Relaxed structures from a DFT study of gaseous Ru(EtCp)(CO)2; name: dicarbonyl(ethylcyclopentadienyl)ruthenium

They can include metastable forms and fragments. An ion may have rearranged or come apart. Learned potentials proposed many of the starting structures.

The neutral form of Ru(EtCp)(CO)2 (9 C, 9 H, 2 O and 1 Ru atoms, doublet), relaxed in ωB97X-D3(BJ):
21
pbc="F F F"
Ru 0.455 1.053 1.04
C 1.24 -0.428 -0.443
C -0.035 0.015 -0.89
C -1.259 -0.825 -1.143
C -1.373 -2.058 -0.25
C 0.068 1.437 -1.127
C 1.409 1.843 -0.869
C 2.129 0.707 -0.406
H 1.505 -1.45 -0.178
H -1.247 -1.134 -2.204
H -2.15 -0.188 -1.022
H -2.299 -2.612 -0.466
H -0.53 -2.749 -0.406
H -1.38 -1.77 0.813
H -0.734 2.071 -1.505
H 1.8 2.856 -0.958
H 3.181 0.684 -0.128
C 1.194 0.397 2.64
O 1.656 -0.077 3.579
C -1.273 1.126 1.77
O -2.357 1.099 2.151

The cation of Ru(EtCp)(CO)2 (9 C, 9 H, 2 O and 1 Ru atoms, charge +1, singlet), relaxed in ωB97X-D3(BJ):
21
pbc="F F F"
Ru -0.122 -0.152 0.884
C -1.271 -0.735 -0.878
C -0.006 -0.19 -1.27
C 0.194 1.236 -1.725
C 0.554 2.053 -0.466
C 1.034 -1.028 -0.747
C 0.407 -2.075 0.006
C -1.012 -1.894 -0.071
H -2.249 -0.334 -1.145
H -0.734 1.61 -2.181
H 0.991 1.316 -2.477
H 0.321 3.121 -0.587
H -0.099 1.819 0.443
H 1.611 1.964 -0.19
H 2.105 -0.889 -0.894
H 0.914 -2.883 0.534
H -1.759 -2.544 0.385
C 1.19 -0.262 2.308
O 1.984 -0.399 3.103
C -1.581 0.096 2.137
O -2.473 0.169 2.83

The anion of Ru(EtCp)(CO)2 (9 C, 9 H, 2 O and 1 Ru atoms, charge -1, singlet), relaxed in ωB97X-D3(BJ):
21
pbc="F F F"
Ru 0.689 0.849 0.934
C 1.059 -0.648 -0.75
C -0.249 -0.087 -0.899
C -1.561 -0.832 -0.902
C -1.594 -2.051 0.02
C -0.102 1.319 -1.164
C 1.283 1.635 -1.144
C 1.999 0.425 -0.866
H 1.3 -1.697 -0.586
H -1.798 -1.148 -1.937
H -2.358 -0.129 -0.606
H -2.584 -2.537 0.001
H -0.847 -2.802 -0.284
H -1.362 -1.753 1.054
H -0.92 2.017 -1.342
H 1.72 2.621 -1.299
H 3.082 0.332 -0.781
C 1.83 1.343 2.279
O 2.576 1.656 3.129
C -0.64 0.778 2.185
O -1.521 0.707 2.958
